Relaxed surfaces of TlCl3 (C2/m)

Miller indices refer to the conventional cell with roughly a = 6.5 Å, b = 11.3 Å, c = 6.2 Å, beta = 110.0°. A slab's termination, or an adsorbate's site, needn't be the most stable one. Unless it was free, the lattice is the bulk crystal's, which may come from another functional.

A (001) slab (18 Cl and 6 Tl atoms), relaxed in r2SCAN+rVV10:
24
Lattice="6.5682 0 0 3.2767 5.6925 0 0 0 29.239" pbc="T T F"
Cl 1.716 1.003 7.197
Cl 5.004 2.706 7.191
Cl 8.12 4.706 7.197
Tl 3.854 0.909 8.689
Tl 7.134 2.806 8.689
Cl 5.989 1.002 10.186
Cl 2.713 2.732 10.163
Cl 6.124 4.705 10.163
Cl 3.79 0.873 13.145
Cl 7.198 2.844 13.145
Cl 3.925 4.572 13.119
Tl 2.779 2.772 14.619
Tl 6.056 4.667 14.619
Cl 1.769 0.873 16.094
Cl 4.911 2.867 16.12
Cl 8.206 4.595 16.094
Cl 6.138 0.744 19.053
Cl 2.712 2.734 19.076
Cl 6.123 4.706 19.076
Tl 1.705 0.837 20.55
Tl 8.269 4.633 20.55
Cl 3.843 0.743 22.042
Cl 7.284 2.733 22.042
Cl 3.832 4.733 22.048

A (11-2) slab (24 Cl and 8 Tl atoms), relaxed in r2SCAN+rVV10:
32
Lattice="6.5682 0 0 1.0605 11.2146 0 0 0 26.841" pbc="T T F"
Cl 2.801 9.633 7.291
Cl 6.039 10.845 7.955
Cl 4.512 6.441 8.063
Tl 4.905 8.694 8.673
Cl 1.478 1.641 9.067
Tl 1.65 10.436 9.428
Cl 7.183 8.132 9.914
Cl 4.968 3.382 10.139
Cl 3.821 9.695 10.753
Cl 1.709 4.828 11.037
Tl 0.537 2.517 11.335
Cl 6.088 0.127 11.615
Cl 4.835 6.504 12.173
Tl 3.821 4.109 12.373
Cl 2.667 1.785 12.651
Cl 1.71 8.164 13.279
Cl 5.97 3.253 13.562
Cl 5.013 9.631 14.19
Tl 3.858 7.307 14.468
Cl 2.845 4.912 14.668
Cl 0.531 0.075 15.226
Tl 7.143 8.899 15.506
Cl 5.971 6.589 15.804
Cl 3.858 1.721 16.088
Cl 2.711 8.034 16.702
Cl 0.496 3.285 16.927
Tl 6.03 0.981 17.413
Cl 6.202 9.775 17.774
Tl 2.775 2.723 18.168
Cl 3.168 4.976 18.778
Cl 1.64 0.572 18.887
Cl 4.878 1.783 19.55

A (111) slab (24 Cl and 8 Tl atoms), relaxed in r2SCAN+rVV10:
32
Lattice="6.5682 0 0 -2.2014 9.5953 0 0 0 28.3483" pbc="T T F"
Cl -0.402 9.155 7.267
Cl 1.225 5.849 7.757
Cl 5.01 0.668 8.097
Tl 1.672 8.037 8.553
Cl 1.512 2.52 9.426
Tl 0.634 0.085 9.488
Cl 3.985 7.329 9.644
Cl 5.016 4.125 10.683
Cl 0.587 8.763 10.745
Cl 1.723 5.454 11.738
Cl 6.119 0.714 11.771
Tl 0.574 3.111 11.793
Cl 2.717 2.262 12.991
Tl 3.87 4.615 12.965
Cl 4.904 7.011 13.063
Cl -0.577 3.588 14.087
Cl 1.748 8.584 14.261
Cl 2.835 5.161 15.286
Cl 0.655 0.315 15.357
Tl 3.868 7.557 15.383
Cl 3.821 1.864 16.577
Cl -0.553 6.719 16.61
Tl 0.596 9.061 16.555
Cl 0.584 3.41 17.604
Cl 2.723 8.047 17.665
Cl 3.754 4.844 18.704
Cl 1.86 0.058 18.922
Tl 2.738 2.493 18.86
Tl -0.502 4.136 19.795
Cl 4.93 1.909 20.252
Cl -0.054 6.324 20.591
Cl 1.573 3.017 21.082

A (101) slab (36 Cl and 12 Tl atoms), relaxed in r2SCAN+rVV10:
48
Lattice="10.5422 0 0 0 11.3722 0 0 0 27.3457" pbc="T T F"
Cl 2.526 5.686 7.38
Cl 4.674 2.881 8.642
Cl 4.674 8.491 8.642
Cl 0.06 3.593 8.899
Cl 0.06 7.779 8.899
Cl 10.167 0 9.136
Tl 2.558 3.794 9.208
Tl 2.558 7.579 9.208
Cl 7.634 2.047 10.775
Cl 7.634 9.325 10.775
Tl 10.221 1.882 10.941
Cl 7.289 5.686 10.895
Tl 10.221 9.491 10.941
Cl 2.566 5.686 10.973
Cl 2.216 1.901 11.089
Cl 2.216 9.471 11.089
Cl 10.058 0 12.75
Tl 7.447 3.806 12.692
Cl 10.059 3.816 12.665
Tl 7.447 7.567 12.692
Cl 10.059 7.556 12.665
Cl 4.843 3.662 12.754
Cl 4.843 7.71 12.754
Cl 4.792 0 12.854
Cl 7.449 5.686 14.491
Cl 7.398 2.024 14.592
Cl 2.183 5.686 14.596
Cl 7.398 9.348 14.592
Cl 2.182 1.87 14.681
Tl 4.794 1.881 14.654
Cl 2.182 9.502 14.681
Tl 4.794 9.492 14.654
Cl 10.025 3.785 16.257
Cl 10.025 7.587 16.257
Cl 9.675 0 16.373
Tl 2.02 3.805 16.405
Tl 2.02 7.568 16.405
Cl 4.952 0 16.451
Cl 4.607 3.639 16.571
Cl 4.607 7.733 16.571
Tl 9.683 1.893 18.138
Tl 9.683 9.48 18.138
Cl 2.074 5.686 18.21
Cl 1.639 2.093 18.447
Cl 1.639 9.279 18.447
Cl 7.567 2.805 18.703
Cl 7.567 8.567 18.703
Cl 9.715 0 19.966

A (021) slab (18 Cl and 6 Tl atoms), relaxed in r2SCAN+rVV10:
24
Lattice="6.5756 0 0 -1.1397 8.2076 0 0 0 25.9043" pbc="T T F"
Cl 5.317 6.355 7.231
Cl 3.701 2.988 7.319
Cl 2.107 7.334 8.193
Tl 3.244 5.071 8.356
Cl 0.928 4.216 9.34
Tl -0.083 6.57 9.498
Cl 0.197 0.786 9.8
Cl 4.332 5.519 10.623
Cl 3.29 2.144 11.309
Cl 1.007 6.843 11.855
Tl 1.144 1.008 12.229
Cl -0.009 3.312 12.623
Cl 4.436 8.177 13.282
Tl 4.424 2.273 13.675
Cl 3.421 4.646 14.049
Cl 2.277 1.137 14.595
Cl 0.096 5.97 15.281
Cl 5.37 2.495 16.105
Tl 4.511 4.918 16.406
Cl 3.5 7.273 16.564
Tl 1.184 6.418 17.548
Cl 2.32 4.155 17.711
Cl 1.866 0.293 18.586
Cl 5.686 5.134 18.673

A (001) slab (24 Cl and 8 Tl atoms), relaxed in r2SCAN+rVV10 with the first 10 atoms held:
32
Lattice="6.5682 0 0 3.2767 5.6925 0 0 0 35.1579" pbc="T T F"
Tl 2.779 2.772 14.619
Tl 6.056 4.667 14.619
Cl 1.769 0.873 16.093
Cl 4.911 2.867 16.12
Cl 8.206 4.595 16.093
Cl 6.141 0.739 19.038
Cl 2.715 2.732 19.065
Cl 6.122 4.703 19.065
Tl 1.704 0.834 20.538
Tl 8.272 4.632 20.538
Cl 1.716 1.003 7.197
Cl 5.004 2.706 7.191
Cl 8.12 4.706 7.197
Tl 3.854 0.909 8.689
Tl 7.134 2.806 8.689
Cl 5.989 1.002 10.186
Cl 2.713 2.732 10.163
Cl 6.124 4.705 10.163
Cl 3.79 0.873 13.145
Cl 7.198 2.844 13.145
Cl 3.925 4.572 13.119
Cl 3.854 0.762 22.013
Cl 7.262 2.733 22.013
Cl 3.835 4.727 22.039
Cl 1.771 0.873 24.995
Cl 5.063 2.603 24.972
Cl 8.205 4.594 24.995
Tl 3.917 0.8 26.469
Tl 7.198 2.697 26.469
Cl 6.048 0.9 27.967
Cl 2.768 2.603 27.961
Cl 6.208 4.592 27.961
